Relaxed structures from a DFT study of these cases:
- tetrakis(dimethylamido)hafnium adsorbed on a full inhibitor layer of tris(dimethylamino)(methyl)silane (bound by SiMe(NMe2)3 + H* → SiC5H15N2* + C2H7N; 1.4 per nm²) on amorphous SiO2 with 4.1 OH per nm²
- the reaction O-H* + Hf(NMe2)4 → O-Hf(NMe2)3* + HNMe2 (Hf(NMe2)4 = tetrakis(dimethylamido)hafnium) at a full inhibitor layer of tris(dimethylamino)(methyl)silane (bound by SiMe(NMe2)3 + H* → SiC5H15N2* + C2H7N; 1.4 per nm²) on amorphous SiO2 with 4.1 OH per nm²
- the reaction O-[C5H15N2Si]* + Hf(NMe2)4 → O-Hf(NMe2)3* + [C5H15N2Si]NMe2 (Hf(NMe2)4 = tetrakis(dimethylamido)hafnium) at a full inhibitor layer of tris(dimethylamino)(methyl)silane (bound by SiMe(NMe2)3 + H* → SiC5H15N2* + C2H7N; 1.4 per nm²) on amorphous SiO2 with 4.1 OH per nm²
- tetrakis(dimethylamido)hafnium adsorbed on a full inhibitor layer of tris(dimethylamino)(methyl)silane (bound by SiMe(NMe2)3 + H* → SiC5H15N2* + C2H7N; 1.4 per nm²), less one molecule per cell, on amorphous SiO2 with 4.1 OH per nm²
- the reaction O-[C5H15N2Si]* + Hf(NMe2)4 → O-Hf(NMe2)3* + [C5H15N2Si]NMe2 (Hf(NMe2)4 = tetrakis(dimethylamido)hafnium) at a full inhibitor layer of tris(dimethylamino)(methyl)silane (bound by SiMe(NMe2)3 + H* → SiC5H15N2* + C2H7N; 1.4 per nm²), less one molecule per cell, on amorphous SiO2 with 4.1 OH per nm²
- the reaction O-H* + Hf(NMe2)4 → O-Hf(NMe2)3* + HNMe2 (Hf(NMe2)4 = tetrakis(dimethylamido)hafnium) at a full inhibitor layer of tris(dimethylamino)(methyl)silane (bound by SiMe(NMe2)3 + H* → SiC5H15N2* + C2H7N; 1.4 per nm²), less one molecule per cell, on amorphous SiO2 with 4.1 OH per nm²

They can include metastable forms and reference structures, such as a clean host or a free molecule. Learned potentials proposed many of the starting structures, and made any amorphous part.

A slab (C16H57HfN7O60Si31), relaxed in r2SCAN+rVV10 with the first 34 atoms held:
172
Lattice="12.0481 0 0 -0.1842 12.0409 0 0 0 30" pbc="T T F"
H 6.495 8.504 6
H 1.397 2.37 6.221
H 5.891 4.253 6.189
H 11.44 11.547 6.235
O 0.269 11.591 6.618
O 0.771 2.226 6.933
O 8.161 3.645 7.092
H 10.633 4.226 7.212
Si 6.606 3.958 7.436
Si 6.571 8.685 7.449
Si 0.771 0.764 7.654
O 7.192 10.182 7.744
H 2.94 4.14 7.884
Si 9.444 3.98 8.027
O 5.941 2.668 8.148
O 7.549 7.546 8.092
O 5.076 8.57 8.086
O 2.237 0.405 8.21
O 6.488 5.182 8.481
O 9.145 0.083 8.704
O 11.695 0.874 8.784
O 9.067 5.368 8.81
O 3.884 10.753 8.875
O 9.703 2.679 8.951
Si 7.654 6.183 8.968
Si 7.948 10.878 9.001
Si 3.326 0.06 9.346
Si 10.2 1.178 9.301
Si 4.285 9.267 9.312
O 8.806 9.659 9.647
O 2.968 8.441 9.835
O 6.863 11.426 10.101
O 5.329 9.28 10.562
O 2.308 11.819 10.685
Si 3.017 4.288 9.328
O 2.977 5.881 9.49
O 4.468 1.169 9.664
Si 5.365 2.518 9.663
O 4.395 3.759 9.988
O 1.823 3.526 10.117
O 7.34 6.412 10.544
Si 2.829 7.026 10.589
O 6.552 2.635 10.773
O 10.389 1.117 10.9
Si 9.181 9.495 11.22
O 1.4 6.781 11.329
O 10.659 10.044 11.482
O 11.794 3.286 11.585
O 4.12 7.045 11.589
O 9.089 3.212 11.709
Si 1.365 3.289 11.655
O 9.03 7.972 11.692
Si 7.104 11.52 11.71
Si 10.492 2.39 11.904
Si 7.663 2.457 11.938
Si 4.982 8.396 11.916
O 8.011 0.883 11.987
Si 7.705 7.079 11.968
Si 2.002 0.276 12.134
O 8.13 10.349 12.106
O 2.005 1.904 12.229
O 0.308 11.833 12.347
O 6.419 7.95 12.501
O 1.869 4.544 12.579
O 5.855 11.454 12.747
Si 1.252 6.044 12.784
Si 11.416 10.609 12.787
O 4.05 9.261 12.912
O 8.062 6.068 13.171
O 0.252 9.358 13.307
O 2.721 11.581 13.256
O 10.693 1.872 13.412
O 7.189 2.815 13.441
O 11.86 5.835 13.498
H 4.04 5.46 13.745
O 1.963 7.169 13.741
H 5.777 5.109 13.771
H 4.611 3.792 13.893
O 10.361 11.252 13.855
Si 3.354 10.271 13.972
C 4.813 4.828 14.193
Si 1.107 8.443 14.338
Si 5.884 11.463 14.403
Si 10.296 0.718 14.461
Si 8.397 6.533 14.714
O 8.714 0.917 14.778
Si 7.442 1.955 14.81
H 7.686 8.748 14.765
O 8.434 8.139 14.858
O 2.259 9.465 14.874
O 7.081 10.502 14.948
O 4.512 10.822 14.948
H 7.964 10.883 14.877
O 6.188 0.931 14.966
H 5.472 8.01 14.994
O 9.877 6.069 15.131
Si 11.477 6.211 15.06
O 0.003 7.752 15.306
N 4.827 4.939 15.643
O 7.337 5.778 15.681
O 11.173 0.883 15.784
H 2.713 4.811 15.819
H 7.493 3.922 15.868
O 7.604 2.969 16.038
H 3.592 3.296 16.049
C 5.479 7.859 16.078
C 3.633 4.376 16.238
O 0.061 5.33 16.238
H 1.09 2.192 16.335
H 10.618 9.863 16.307
Si 5.851 6.073 16.405
H 4.498 8.159 16.442
H 0.3 10.187 16.423
H 6.217 8.549 16.491
H 2.422 1.048 16.616
H 2.465 6.994 16.861
C 11.389 10.316 16.933
C 1.627 1.637 17.102
Si 11.347 0.09 17.229
H 3.626 4.536 17.317
H 10.054 7.436 17.411
H 2.424 8.689 17.368
C 2.423 7.653 17.736
H 2.115 2.364 17.763
H 5.96 3.668 17.819
N 0.717 0.811 17.873
H 11.45 9.734 17.856
H 7.87 11.516 17.923
H 8.62 6.585 17.994
H 8.544 1.869 18.06
H 10.219 2.403 18.136
N 5.87 5.753 18.08
N 9.975 0.321 18.215
Hf 0.132 5.741 18.225
C 9.549 7.076 18.315
H 3.354 7.503 18.303
H 9.166 10.358 18.264
C 9.515 1.664 18.523
N 1.258 7.375 18.542
H 1.93 11.392 18.541
C 8.792 11.353 18.501
C 6.081 4.415 18.604
H 5.812 7.765 18.691
C 1.394 0.089 18.931
H 9.279 7.966 18.903
H 7.09 4.3 19.024
N 10.408 6.19 19.083
C 5.93 6.767 19.112
H 5.361 4.197 19.403
H 1.143 9.306 19.388
N 1.048 4.422 19.458
H 2.967 5.264 19.499
H 1.956 0.777 19.575
H 9.42 1.815 19.607
H 8.518 11.368 19.564
H 0.488 11.605 19.561
H 2.94 3.502 19.69
H 6.886 6.739 19.653
C 1.174 8.251 19.69
H 0.613 2.367 19.792
H 11.266 3.43 19.76
C 2.41 4.434 19.94
H 5.132 6.615 19.854
C 0.264 3.366 20.07
H 8.908 5.267 20.258
H 0.277 8.035 20.273
H 2.048 8.13 20.349
C 9.835 5.849 20.363
H 9.584 6.755 20.936
H 2.448 4.544 21.034
H 10.536 5.264 20.959
H 0.285 3.449 21.167

A slab (C10H40N4O60Si31), relaxed in r2SCAN+rVV10 with the first 34 atoms held:
145
Lattice="12.0481 0 0 -0.1842 12.0409 0 0 0 27.5" pbc="T T F"
H 6.495 8.504 6
H 1.397 2.37 6.221
H 5.891 4.253 6.189
H 11.44 11.547 6.235
O 0.269 11.591 6.618
O 0.771 2.226 6.933
O 8.161 3.645 7.092
H 10.633 4.226 7.212
Si 6.606 3.958 7.436
Si 6.571 8.685 7.449
Si 0.771 0.764 7.654
O 7.192 10.182 7.743
H 2.94 4.14 7.884
Si 9.444 3.98 8.027
O 5.941 2.668 8.148
O 7.549 7.546 8.092
O 5.076 8.57 8.086
O 2.237 0.405 8.21
O 6.488 5.182 8.481
O 9.145 0.083 8.704
O 11.695 0.874 8.784
O 9.067 5.368 8.81
O 3.884 10.753 8.875
O 9.703 2.679 8.951
Si 7.654 6.183 8.968
Si 7.948 10.878 9
Si 3.326 0.06 9.347
Si 10.2 1.178 9.301
Si 4.285 9.267 9.312
O 8.806 9.659 9.647
O 2.968 8.441 9.835
O 6.863 11.426 10.101
O 5.329 9.28 10.562
O 2.308 11.819 10.685
Si 3.023 4.287 9.324
O 3.019 5.884 9.45
O 4.469 1.165 9.66
Si 5.364 2.514 9.663
O 4.392 3.751 9.99
O 1.823 3.552 10.129
O 7.336 6.41 10.542
Si 2.846 7.015 10.557
O 6.535 2.626 10.787
O 10.364 1.1 10.9
O 1.393 6.771 11.237
Si 9.17 9.493 11.227
O 11.758 3.27 11.537
O 10.639 10.047 11.534
O 4.124 7.032 11.569
O 9.058 3.208 11.7
Si 1.326 3.288 11.651
O 9.018 7.969 11.696
Si 7.089 11.515 11.711
Si 10.459 2.385 11.888
Si 4.979 8.385 11.912
O 7.99 0.877 12.007
Si 7.639 2.451 11.959
Si 7.698 7.07 11.97
Si 1.993 0.264 12.137
O 8.114 10.345 12.11
O 1.969 1.899 12.226
O 0.306 11.804 12.365
O 6.412 7.937 12.504
O 1.746 4.558 12.596
Si 1.164 6.084 12.693
O 5.833 11.44 12.739
Si 11.393 10.611 12.844
O 4.037 9.233 12.91
O 8.053 6.044 13.162
O 11.699 6.027 13.282
O 2.712 11.551 13.251
O 10.667 1.895 13.402
O 0.171 9.346 13.414
O 7.179 2.81 13.467
H 4.118 5.581 13.664
O 1.902 7.165 13.672
H 5.769 4.939 13.777
H 4.388 3.843 13.852
O 10.375 11.293 13.921
Si 3.341 10.237 13.975
C 4.754 4.833 14.153
Si 1.084 8.408 14.37
Si 5.872 11.437 14.395
Si 10.292 0.766 14.492
Si 8.347 6.49 14.717
O 8.704 0.917 14.789
Si 7.423 1.938 14.833
H 7.607 8.694 14.807
H 7.964 10.791 14.782
Si 11.42 6.193 14.903
O 8.362 8.092 14.879
O 2.257 9.416 14.881
O 7.066 10.466 14.927
O 4.503 10.79 14.944
O 6.175 0.902 14.963
O 9.843 6.042 15.143
H 5.331 8.041 15.264
O 0.04 7.634 15.363
H 1.76 0.115 15.578
N 4.721 4.961 15.601
H 11.891 4.153 15.718
H 2.697 5.598 15.708
O 7.29 5.708 15.66
O 11.157 1.075 15.79
H 2.943 3.859 15.841
O 0.157 5.061 15.754
H 7.481 3.88 15.933
H 2.918 1.393 15.974
O 7.589 2.924 16.081
C 3.367 4.832 16.115
C 5.446 7.778 16.32
C 2.289 0.601 16.399
Si 5.823 5.963 16.438
H 10.218 9.49 16.508
H 6.205 8.442 16.737
H 9.417 11.055 16.707
H 4.494 8.003 16.807
H 2.775 11.898 16.853
H 3.357 4.915 17.203
C 10.129 10.363 17.164
Si 11.751 0.673 17.28
N 1.339 1.14 17.353
N 11.413 11.008 17.375
H 5.406 3.448 17.627
H 0.482 9.24 17.602
H 2.634 2.607 18.111
N 5.845 5.455 18.061
H 9.683 10.029 18.112
C 0.287 10.181 18.129
H 1.236 10.7 18.261
H 9.682 1.357 18.379
H 10.814 2.701 18.361
C 10.735 1.622 18.508
C 1.973 1.81 18.468
C 5.695 4.07 18.473
H 6.318 7.354 18.827
H 6.631 3.669 18.882
H 2.586 1.12 19.068
H 1.228 2.26 19.124
H -0.106 9.924 19.124
C 6.216 6.322 19.16
H 4.924 3.985 19.251
H 11.006 1.395 19.541
H 7.169 6.014 19.61
H 5.455 6.296 19.95

A slab (C18H64HfN8O60Si31), relaxed in r2SCAN+rVV10 with the first 34 atoms held:
182
Lattice="12.0481 0 0 -0.1842 12.0409 0 0 0 30" pbc="T T F"
H 6.495 8.504 6
H 1.397 2.37 6.221
H 5.891 4.253 6.189
H 11.44 11.547 6.236
O 0.269 11.591 6.618
O 0.771 2.226 6.933
O 8.161 3.645 7.092
H 10.633 4.226 7.212
Si 6.606 3.958 7.436
Si 6.571 8.685 7.449
Si 0.771 0.764 7.654
O 7.192 10.182 7.744
H 2.94 4.14 7.884
Si 9.444 3.98 8.027
O 5.941 2.668 8.148
O 7.549 7.546 8.092
O 5.076 8.57 8.086
O 2.237 0.405 8.21
O 6.488 5.182 8.481
O 9.145 0.083 8.704
O 11.695 0.874 8.784
O 9.067 5.368 8.81
O 3.884 10.753 8.875
O 9.703 2.679 8.951
Si 7.654 6.183 8.968
Si 7.948 10.878 9.001
Si 3.326 0.06 9.346
Si 10.2 1.178 9.301
Si 4.285 9.267 9.312
O 8.806 9.659 9.647
O 2.968 8.441 9.835
O 6.863 11.426 10.101
O 5.329 9.28 10.562
O 2.308 11.819 10.685
Si 3.027 4.288 9.324
O 3.102 5.887 9.413
O 4.483 1.151 9.662
Si 5.372 2.505 9.663
O 4.376 3.718 10.005
O 1.794 3.617 10.144
O 7.342 6.407 10.545
Si 2.88 7.001 10.527
O 6.573 2.641 10.754
O 10.365 1.095 10.911
O 1.411 6.721 11.153
Si 9.168 9.5 11.224
O 10.633 10.083 11.486
O 11.774 3.213 11.643
O 4.131 7.024 11.573
Si 1.339 3.298 11.671
O 9.025 7.973 11.689
Si 7.079 11.514 11.706
O 9.091 3.171 11.8
Si 4.984 8.381 11.908
O 7.97 0.876 12.009
Si 10.477 2.313 11.989
Si 7.637 2.453 11.962
Si 7.707 7.07 11.97
Si 1.999 0.287 12.131
O 8.1 10.34 12.108
O 2.032 1.92 12.204
O 0.297 11.868 12.369
O 6.416 7.933 12.504
O 1.756 4.572 12.621
Si 1.175 6.101 12.63
O 5.803 11.443 12.709
Si 11.374 10.657 12.8
O 4.032 9.245 12.883
O 8.071 6.046 13.17
O 11.692 6.089 13.178
O 0.207 9.401 13.312
O 2.719 11.584 13.253
O 7.084 2.83 13.435
O 10.69 1.815 13.517
O 1.903 7.212 13.578
Si 3.345 10.254 13.944
O 10.313 11.259 13.871
Si 1.097 8.459 14.272
Si 5.849 11.445 14.363
H 4.682 5.175 14.492
Si 10.212 0.673 14.603
O 8.604 0.934 14.722
Si 8.435 6.565 14.682
O 8.5 8.174 14.72
H 7.732 8.765 14.692
H 7.95 10.819 14.67
Si 7.337 1.952 14.797
Si 11.48 6.275 14.802
O 2.253 9.444 14.837
O 6.087 0.915 14.924
H 0.62 2.09 14.865
O 7.065 10.48 14.855
O 4.506 10.765 14.938
O 9.923 6.071 15.114
H 3.926 7.497 15.179
H 2.258 1.605 15.261
H 1.872 3.295 15.256
O 0.048 7.72 15.271
H 0.24 4.286 15.421
C 1.465 2.316 15.515
C 4.531 4.901 15.547
O 0.371 5.222 15.598
H 3.497 4.556 15.654
O 7.405 5.908 15.735
H 5.188 4.064 15.782
H 0.739 11.732 15.843
H 7.414 3.906 15.931
O 10.876 0.699 16.035
H 10.783 3.053 16.005
O 7.433 2.945 16.052
C 3.824 7.098 16.196
H 10.952 9.462 16.181
H 2.798 6.723 16.295
H 9.438 10.352 16.262
N 4.769 6.023 16.445
H 6.22 8.861 16.536
H 2.385 11.503 16.498
C 1.316 11.519 16.739
C 10.124 9.736 16.842
H 3.955 7.917 16.901
C 10.627 3.355 17.038
Si 6.362 6.38 16.95
H 10.658 4.442 17.106
H 9.591 8.806 17.082
H 1.034 10.526 17.094
H 7.777 11.097 17.243
H 9.623 3.02 17.314
C 6.521 8.187 17.339
H 6.768 0.352 17.397
Si 1.184 2.179 17.354
H 7.552 8.43 17.605
H 4.465 3.088 17.733
N 1.219 0.466 17.794
H 8.896 5.721 17.818
H 3.808 1.461 17.872
N 11.647 2.763 17.93
H 3.174 4.942 17.901
C 7.41 11.876 17.909
N 10.56 10.408 18.047
Hf 10.665 0.399 18.145
H 1.426 4.866 18.073
N 2.408 3.004 18.217
H 5.904 8.42 18.213
N 8.642 0.751 18.297
C 3.759 2.465 18.294
N 6.865 5.409 18.274
C 2.361 4.442 18.438
H 0.006 8.979 18.52
H 7.43 2.47 18.552
C 8.257 5.529 18.681
H 6.97 11.375 18.79
H 2.736 11.684 18.751
C 1.93 0.032 19.01
H 11.536 4.568 19.04
C 11.166 9.466 18.958
C 8.081 1.795 19.128
H 8.599 4.601 19.149
H 4.955 5.173 19.1
C 11.594 3.489 19.216
H 10.464 8.657 19.218
H 4.118 2.411 19.33
C 5.996 5.194 19.416
H 8.406 6.345 19.406
H 2.458 4.692 19.504
H 1.185 11.282 19.511
H 8.867 2.394 19.593
H 2.066 0.856 19.702
H 10.718 3.184 19.791
H 0.43 3.288 19.811
H 7.478 1.369 19.948
H 6.227 4.234 19.893
H 11.47 9.961 19.88
N 10.992 0.493 20.213
H 6.112 5.979 20.18
H 9.076 11.304 20.248
H 0.644 1.611 20.772
C 9.768 11.798 20.931
C 11.888 1.027 21.208
H 9.368 0.423 21.585
H 10.209 11.023 21.577
H 0.306 0.227 21.808
H 11.358 1.681 21.922

A slab (C11H43HfN5O60Si30), relaxed in r2SCAN+rVV10 with the first 34 atoms held:
150
Lattice="12.0481 0 0 -0.1842 12.0409 0 0 0 30" pbc="T T F"
H 6.495 8.504 6
H 1.397 2.37 6.221
H 5.891 4.253 6.189
H 11.44 11.547 6.235
O 0.269 11.591 6.618
O 0.771 2.226 6.933
O 8.161 3.645 7.092
H 10.633 4.226 7.212
Si 6.606 3.958 7.436
Si 6.571 8.685 7.449
Si 0.771 0.764 7.654
O 7.192 10.182 7.744
H 2.94 4.14 7.884
Si 9.444 3.98 8.027
O 5.941 2.668 8.148
O 7.549 7.546 8.092
O 5.076 8.57 8.086
O 2.237 0.405 8.21
O 6.488 5.182 8.481
O 9.145 0.083 8.704
O 11.695 0.874 8.784
O 9.067 5.368 8.81
O 3.884 10.753 8.875
O 9.703 2.679 8.951
Si 7.654 6.183 8.968
Si 7.948 10.878 9.001
Si 3.326 0.06 9.346
Si 10.2 1.178 9.301
Si 4.285 9.267 9.312
O 8.806 9.659 9.647
O 2.968 8.441 9.835
O 6.863 11.426 10.101
O 5.329 9.28 10.562
O 2.308 11.819 10.685
Si 3.029 4.288 9.323
O 3.04 5.885 9.446
O 4.47 1.163 9.66
Si 5.367 2.511 9.665
O 4.394 3.747 9.993
O 1.824 3.561 10.128
O 7.33 6.41 10.541
Si 2.854 7.013 10.552
O 6.537 2.621 10.792
O 10.364 1.098 10.9
O 1.397 6.762 11.221
Si 9.171 9.487 11.224
O 11.756 3.273 11.531
O 10.646 10.029 11.519
Si 1.323 3.29 11.646
O 4.123 7.035 11.576
O 9.059 3.207 11.698
O 9.014 7.964 11.693
Si 7.092 11.513 11.712
Si 10.46 2.384 11.887
Si 4.976 8.39 11.915
O 7.991 0.874 12.016
Si 7.642 2.448 11.963
Si 7.692 7.07 11.969
Si 1.987 0.265 12.135
O 8.117 10.342 12.107
O 1.963 1.9 12.221
O 0.301 11.8 12.353
O 6.409 7.941 12.507
O 1.745 4.558 12.597
Si 1.168 6.085 12.679
O 5.837 11.435 12.742
Si 11.388 10.605 12.83
O 4.033 9.243 12.91
O 8.046 6.045 13.163
O 11.697 6.04 13.255
O 2.701 11.561 13.262
O 10.671 1.895 13.399
O 0.175 9.347 13.409
O 7.192 2.812 13.474
O 1.906 7.168 13.657
H 4.105 5.608 13.779
H 5.74 4.923 13.874
O 10.352 11.279 13.89
H 4.33 3.869 14.013
Si 3.338 10.247 13.977
C 4.73 4.857 14.277
Si 1.089 8.408 14.358
Si 5.877 11.441 14.398
Si 10.318 0.755 14.491
Si 8.358 6.5 14.71
O 8.731 0.927 14.814
Si 7.443 1.939 14.841
H 7.636 8.713 14.79
H 7.965 10.826 14.826
Si 11.426 6.193 14.877
O 8.385 8.102 14.865
O 2.255 9.421 14.883
O 7.072 10.473 14.934
O 4.503 10.799 14.945
O 6.192 0.905 14.964
O 9.853 6.042 15.128
O 0.047 7.628 15.352
H 5.384 8.106 15.395
H 11.936 4.131 15.566
O 0.166 5.042 15.705
N 4.735 5.026 15.72
O 7.312 5.724 15.67
O 11.234 0.98 15.764
H 2.718 5.686 15.849
H 7.486 3.89 15.927
O 7.588 2.936 16.086
H 2.956 3.951 16.056
C 3.394 4.934 16.274
H 1.831 11.926 16.287
H 3.047 1.321 16.373
C 5.546 7.822 16.44
Si 5.891 5.999 16.516
H 10.151 9.363 16.743
H 6.338 8.465 16.826
C 2.549 0.552 16.98
H 4.624 8.06 16.977
H 9.403 10.879 17.273
H 3.413 5.065 17.357
H 3.148 11.987 17.458
Hf 11.766 0.56 17.64
H 0.399 8.813 17.613
C 10.091 10.076 17.576
H 5.42 3.496 17.721
H 11.3 3.257 17.91
N 11.393 10.619 17.933
N 1.63 1.121 17.953
N 5.992 5.472 18.131
H 9.545 3.306 18.152
H 2.779 2.843 18.381
C 0.274 9.598 18.369
H 9.619 9.563 18.427
C 5.812 4.092 18.544
C 10.493 2.976 18.602
H 1.252 10.04 18.573
N 10.502 1.544 18.858
C 2.286 2.003 18.891
H 6.761 3.64 18.864
H 6.646 7.333 18.858
C 6.532 6.301 19.19
H -0.074 9.111 19.291
H 8.456 1.405 19.359
H 5.111 4.032 19.388
H 3.059 1.473 19.466
H 10.66 3.554 19.522
H 7.515 5.941 19.524
H 1.561 2.41 19.598
C 9.446 1.138 19.756
H 9.474 0.058 19.911
H 5.867 6.3 20.063
H 9.546 1.622 20.738

A slab (C13H50HfN6O60Si30), relaxed in r2SCAN+rVV10 with the first 34 atoms held:
160
Lattice="12.0481 0 0 -0.1842 12.0409 0 0 0 30" pbc="T T F"
H 6.495 8.504 6
H 1.397 2.37 6.221
H 5.891 4.253 6.189
H 11.44 11.547 6.235
O 0.269 11.591 6.618
O 0.771 2.226 6.933
O 8.161 3.645 7.092
H 10.633 4.226 7.212
Si 6.606 3.958 7.436
Si 6.571 8.685 7.449
Si 0.771 0.764 7.654
O 7.192 10.182 7.744
H 2.94 4.14 7.884
Si 9.444 3.98 8.027
O 5.941 2.668 8.148
O 7.549 7.546 8.092
O 5.076 8.57 8.086
O 2.237 0.405 8.21
O 6.488 5.182 8.481
O 9.145 0.083 8.704
O 11.695 0.874 8.784
O 9.067 5.368 8.81
O 3.884 10.753 8.875
O 9.703 2.679 8.951
Si 7.654 6.183 8.968
Si 7.948 10.878 9.001
Si 3.326 0.06 9.346
Si 10.2 1.178 9.301
Si 4.285 9.267 9.312
O 8.806 9.659 9.647
O 2.968 8.441 9.835
O 6.863 11.426 10.101
O 5.329 9.28 10.562
O 2.308 11.819 10.685
Si 3.007 4.298 9.33
O 2.992 5.893 9.469
O 4.47 1.166 9.661
Si 5.363 2.518 9.668
O 4.377 3.749 9.988
O 1.794 3.592 10.144
O 7.342 6.428 10.546
Si 2.838 7.023 10.582
O 6.532 2.633 10.798
O 10.362 1.106 10.902
Si 9.205 9.48 11.212
O 1.401 6.795 11.305
O 10.693 10.01 11.469
O 11.736 3.287 11.578
O 4.133 7.025 11.577
Si 1.305 3.318 11.666
O 9.01 7.974 11.734
Si 7.113 11.499 11.697
O 9.046 3.185 11.791
Si 10.457 2.365 11.927
Si 4.96 8.399 11.905
O 7.979 0.867 12.01
Si 7.61 2.436 12
Si 7.67 7.088 11.986
Si 2.021 0.29 12.141
O 8.184 10.369 12.098
O 1.967 1.922 12.199
O 0.346 11.796 12.381
O 6.4 7.992 12.502
O 1.731 4.576 12.635
O 5.862 11.342 12.71
Si 1.181 6.115 12.773
O 3.958 9.255 12.835
Si 11.436 10.575 12.788
O 7.945 6.08 13.207
O 0.252 9.317 13.315
O 2.792 11.645 13.267
O 10.73 1.815 13.413
O 11.739 6.095 13.413
O 7.092 2.736 13.5
O 1.969 7.181 13.736
O 10.358 11.202 13.845
Si 3.374 10.282 13.942
H 5.205 6.234 14.199
H 4.842 4.5 14.309
Si 1.16 8.471 14.361
H 8.042 10.457 14.376
Si 5.967 11.272 14.358
Si 10.291 0.666 14.464
H 2.67 2.513 14.642
O 8.726 0.91 14.759
H 0.956 2.915 14.785
C 4.736 5.466 14.816
Si 8.296 6.302 14.8
O 7.183 10.262 14.774
Si 7.38 1.846 14.863
H 3.675 5.695 14.907
O 9.759 7.018 14.865
O 2.277 9.523 14.871
O 4.6 10.637 14.92
O 6.216 0.716 14.957
Si 11.287 6.522 14.952
H 7.266 8.415 15.131
C 1.872 2.741 15.355
O 7.234 7.481 15.432
O 0.137 7.82 15.426
O 8.14 5.065 15.719
O 11.145 0.782 15.799
H 2.127 3.685 15.858
H 7.73 3.717 15.999
H 6.33 5.099 15.999
O 11.63 5.394 16.03
H 3.66 0.944 16.06
O 7.343 2.773 16.145
H 11.398 4.453 16.142
N 5.365 5.435 16.148
N 1.687 1.632 16.274
H 3 7.002 16.381
H 4.662 3.469 16.511
C 2.919 1.121 16.848
Si 0.14 1.352 16.924
C 4.714 4.439 17.013
H 8.273 10.537 17.102
H 9.522 2.195 17.185
H 3.708 4.773 17.267
H 6.056 11.305 17.273
H 2.742 0.171 17.353
N 11.507 2.877 17.421
Hf 6.099 7.35 17.375
C 2.9 7.353 17.409
H 2.337 8.296 17.385
H 8.708 8.873 17.498
H 3.372 1.811 17.575
H 9.66 3.874 17.669
N 6.644 9.31 17.666
H 4.748 10.213 17.747
C 10.094 2.88 17.808
H 8.963 6.664 17.838
C 8.039 9.695 17.771
H 5.296 4.32 17.926
C 5.796 10.456 17.922
H 0.393 11.165 17.905
H 2.28 6.624 17.953
N 4.195 7.531 18.023
H 1.316 3.621 18.08
C 0.208 0.084 18.274
C 0.268 3.622 18.386
H -0.067 4.661 18.435
H 11.064 11.957 18.662
N 7.109 6.328 18.792
C 8.56 6.363 18.808
H 8.3 10.008 18.794
H 9.959 2.588 18.86
H 8.965 5.364 19.012
H 5.903 10.814 18.959
H 0.842 0.393 19.107
H 0.2 3.195 19.398
C 4.068 8.051 19.375
H 3.514 9 19.392
H 8.949 7.048 19.575
H 5.052 8.24 19.817
H 5.494 5.713 19.987
C 6.585 5.742 20.007
H 3.538 7.342 20.027
H 6.946 4.711 20.13
H 6.892 6.305 20.901
